Relaxed structures from a DFT study of WSi2 (I4/mmm); C11b structure, under a constant hydrostatic pressure of 4 GPa, in tension along [100]

They can include metastable forms, forms that only their symmetry keeps from distorting, and reference structures, such as a clean host or a free molecule. Many lattices were held, and may come from another functional.

The crystal (WSi2), relaxed in r2SCAN with its tensile strain held at 1% and its other strains free, under a hydrostatic pressure of 4 GPa:
{"group": "Immm", "cell": {"a": 3.184, "b": 3.224, "c": 7.754}, "sites": [["Si", "4i", 0, 0, 0.3347], ["W", "2a", 0, 0, 0]]}

The crystal (WSi2), relaxed in r2SCAN with its tensile strain held at 2.5% and its other strains free, under a hydrostatic pressure of 4 GPa:
{"group": "Immm", "cell": {"a": 3.173, "b": 3.272, "c": 7.739}, "sites": [["Si", "4i", 0, 0, 0.3348], ["W", "2a", 0, 0, 0]]}

The crystal (WSi2), relaxed in r2SCAN with its tensile strain held at 5% and its other strains free, under a hydrostatic pressure of 4 GPa:
{"group": "Immm", "cell": {"a": 3.154, "b": 3.351, "c": 7.714}, "sites": [["Si", "4i", 0, 0, 0.3351], ["W", "2a", 0, 0, 0]]}

The crystal (WSi2), relaxed in r2SCAN with its tensile strain held at 7.5% and its other strains free, under a hydrostatic pressure of 4 GPa:
{"group": "Immm", "cell": {"a": 3.136, "b": 3.431, "c": 7.692}, "sites": [["Si", "4i", 0, 0, 0.3354], ["W", "2a", 0, 0, 0]]}

The crystal (WSi2), relaxed in r2SCAN with its tensile strain held at 10% and its other strains free, under a hydrostatic pressure of 4 GPa:
{"group": "Immm", "cell": {"a": 3.117, "b": 3.511, "c": 7.674}, "sites": [["Si", "4i", 0, 0, 0.3358], ["W", "2a", 0, 0, 0]]}

The crystal (WSi2), relaxed in r2SCAN with its tensile strain held at 12.5% and its other strains free, under a hydrostatic pressure of 4 GPa:
{"group": "Immm", "cell": {"a": 3.097, "b": 3.591, "c": 7.656}, "sites": [["Si", "4i", 0, 0, 0.336], ["W", "2a", 0, 0, 0]]}

The crystal (WSi2), relaxed in r2SCAN with its tensile strain held at 17.5% and its other strains free, under a hydrostatic pressure of 4 GPa:
{"group": "Immm", "cell": {"a": 3.008, "b": 3.75, "c": 7.638}, "sites": [["Si", "4i", 0, 0, 0.3377], ["W", "2a", 0, 0, 0]]}

The crystal (WSi2), relaxed in r2SCAN with its tensile strain held at 16.25% and its other strains free, under a hydrostatic pressure of 4 GPa:
{"group": "Immm", "cell": {"a": 3.048, "b": 3.71, "c": 7.636}, "sites": [["Si", "4i", 0, 0, 0.337], ["W", "2a", 0, 0, 0]]}

The crystal (WSi2), relaxed in r2SCAN with its tensile strain held at 15% and its other strains free, under a hydrostatic pressure of 4 GPa:
{"group": "Immm", "cell": {"a": 3.071, "b": 3.671, "c": 7.64}, "sites": [["Si", "4i", 0, 0, 0.3367], ["W", "2a", 0, 0, 0]]}

The crystal (WSi2), relaxed in PBEsol with its tensile strain held at 1% and its other strains free, under a hydrostatic pressure of 4 GPa:
{"group": "Immm", "cell": {"a": 3.176, "b": 3.216, "c": 7.768}, "sites": [["Si", "4i", 0, 0, 0.3344], ["W", "2a", 0, 0, 0]]}

The crystal (WSi2), relaxed in PBEsol with its tensile strain held at 2.5% and its other strains free, under a hydrostatic pressure of 4 GPa:
{"group": "Immm", "cell": {"a": 3.164, "b": 3.264, "c": 7.754}, "sites": [["Si", "4i", 0, 0, 0.3345], ["W", "2a", 0, 0, 0]]}

The crystal (WSi2), relaxed in PBEsol with its tensile strain held at 5% and its other strains free, under a hydrostatic pressure of 4 GPa:
{"group": "Immm", "cell": {"a": 3.142, "b": 3.344, "c": 7.73}, "sites": [["Si", "4i", 0, 0, 0.3347], ["W", "2a", 0, 0, 0]]}

The crystal (WSi2), relaxed in PBEsol with its tensile strain held at 7.5% and its other strains free, under a hydrostatic pressure of 4 GPa:
{"group": "Immm", "cell": {"a": 3.123, "b": 3.423, "c": 7.706}, "sites": [["Si", "4i", 0, 0, 0.3349], ["W", "2a", 0, 0, 0]]}

The crystal (WSi2), relaxed in PBEsol with its tensile strain held at 10% and its other strains free, under a hydrostatic pressure of 4 GPa:
{"group": "Immm", "cell": {"a": 3.101, "b": 3.503, "c": 7.689}, "sites": [["Si", "4i", 0, 0, 0.3353], ["W", "2a", 0, 0, 0]]}

The crystal (WSi2), relaxed in PBEsol with its tensile strain held at 12.5% and its other strains free, under a hydrostatic pressure of 4 GPa:
{"group": "Immm", "cell": {"a": 3.078, "b": 3.583, "c": 7.671}, "sites": [["Si", "4i", 0, 0, 0.3357], ["W", "2a", 0, 0, 0]]}

The crystal (WSi2), relaxed in PBEsol with its tensile strain held at 15% and its other strains free, under a hydrostatic pressure of 4 GPa:
{"group": "Immm", "cell": {"a": 3.043, "b": 3.662, "c": 7.655}, "sites": [["Si", "4i", 0, 0, 0.3363], ["W", "2a", 0, 0, 0]]}

The crystal (WSi2), relaxed in PBEsol with its tensile strain held at 17.5% and its other strains free, under a hydrostatic pressure of 4 GPa:
{"group": "Immm", "cell": {"a": 2.968, "b": 3.742, "c": 7.656}, "sites": [["Si", "4i", 0, 0, 0.3377], ["W", "2a", 0, 0, 0]]}

The crystal (WSi2), relaxed in PBEsol with its tensile strain held at 16.25% and its other strains free, under a hydrostatic pressure of 4 GPa:
{"group": "Immm", "cell": {"a": 3.007, "b": 3.702, "c": 7.653}, "sites": [["Si", "4i", 0, 0, 0.337], ["W", "2a", 0, 0, 0]]}

The crystal (WSi2), relaxed in PBEsol with its tensile strain held at 15.62% and its other strains free, under a hydrostatic pressure of 4 GPa:
{"group": "Immm", "cell": {"a": 3.027, "b": 3.682, "c": 7.652}, "sites": [["Si", "4i", 0, 0, 0.3367], ["W", "2a", 0, 0, 0]]}

The crystal (WSi2), relaxed in PBEsol with its tensile strain held at 14.22% and its other strains free, under a hydrostatic pressure of 4 GPa:
{"group": "Immm", "cell": {"a": 3.055, "b": 3.637, "c": 7.657}, "sites": [["Si", "4i", 0, 0, 0.3362], ["W", "2a", 0, 0, 0]]}

The crystal (WSi2), relaxed in RPBE with its tensile strain held at 1% and its other strains free, under a hydrostatic pressure of 4 GPa:
{"group": "Immm", "cell": {"a": 3.212, "b": 3.252, "c": 7.839}, "sites": [["Si", "4i", 0, 0, 0.3343], ["W", "2a", 0, 0, 0]]}

The crystal (WSi2), relaxed in RPBE with its tensile strain held at 2.5% and its other strains free, under a hydrostatic pressure of 4 GPa:
{"group": "Immm", "cell": {"a": 3.2, "b": 3.3, "c": 7.824}, "sites": [["Si", "4i", 0, 0, 0.3345], ["W", "2a", 0, 0, 0]]}

The crystal (WSi2), relaxed in RPBE with its tensile strain held at 5% and its other strains free, under a hydrostatic pressure of 4 GPa:
{"group": "Immm", "cell": {"a": 3.179, "b": 3.381, "c": 7.801}, "sites": [["Si", "4i", 0, 0, 0.3347], ["W", "2a", 0, 0, 0]]}

The crystal (WSi2), relaxed in RPBE with its tensile strain held at 7.5% and its other strains free, under a hydrostatic pressure of 4 GPa:
{"group": "Immm", "cell": {"a": 3.161, "b": 3.461, "c": 7.775}, "sites": [["Si", "4i", 0, 0, 0.335], ["W", "2a", 0, 0, 0]]}

The crystal (WSi2), relaxed in RPBE with its tensile strain held at 10% and its other strains free, under a hydrostatic pressure of 4 GPa:
{"group": "Immm", "cell": {"a": 3.139, "b": 3.542, "c": 7.762}, "sites": [["Si", "4i", 0, 0, 0.3354], ["W", "2a", 0, 0, 0]]}

The crystal (WSi2), relaxed in RPBE with its tensile strain held at 12.5% and its other strains free, under a hydrostatic pressure of 4 GPa:
{"group": "Immm", "cell": {"a": 3.118, "b": 3.622, "c": 7.743}, "sites": [["Si", "4i", 0, 0, 0.3358], ["W", "2a", 0, 0, 0]]}

The crystal (WSi2), relaxed in RPBE with its tensile strain held at 17.5% and its other strains free, under a hydrostatic pressure of 4 GPa:
{"group": "Immm", "cell": {"a": 3.012, "b": 3.783, "c": 7.728}, "sites": [["Si", "4i", 0, 0, 0.3376], ["W", "2a", 0, 0, 0]]}

The crystal (WSi2), relaxed in RPBE with its tensile strain held at 16.25% and its other strains free, under a hydrostatic pressure of 4 GPa:
{"group": "Immm", "cell": {"a": 3.05, "b": 3.743, "c": 7.725}, "sites": [["Si", "4i", 0, 0, 0.337], ["W", "2a", 0, 0, 0]]}

The crystal (WSi2), relaxed in RPBE with its tensile strain held at 15.62% and its other strains free, under a hydrostatic pressure of 4 GPa:
{"group": "Immm", "cell": {"a": 3.069, "b": 3.723, "c": 7.725}, "sites": [["Si", "4i", 0, 0, 0.3367], ["W", "2a", 0, 0, 0]]}

The crystal (WSi2), relaxed in RPBE with its tensile strain held at 15% and its other strains free, under a hydrostatic pressure of 4 GPa:
{"group": "Immm", "cell": {"a": 3.081, "b": 3.703, "c": 7.727}, "sites": [["Si", "4i", 0, 0, 0.3365], ["W", "2a", 0, 0, 0]]}

The crystal (WSi2), relaxed in RPBE with its tensile strain held at 14.34% and its other strains free, under a hydrostatic pressure of 4 GPa:
{"group": "Immm", "cell": {"a": 3.093, "b": 3.682, "c": 7.729}, "sites": [["Si", "4i", 0, 0, 0.3363], ["W", "2a", 0, 0, 0]]}
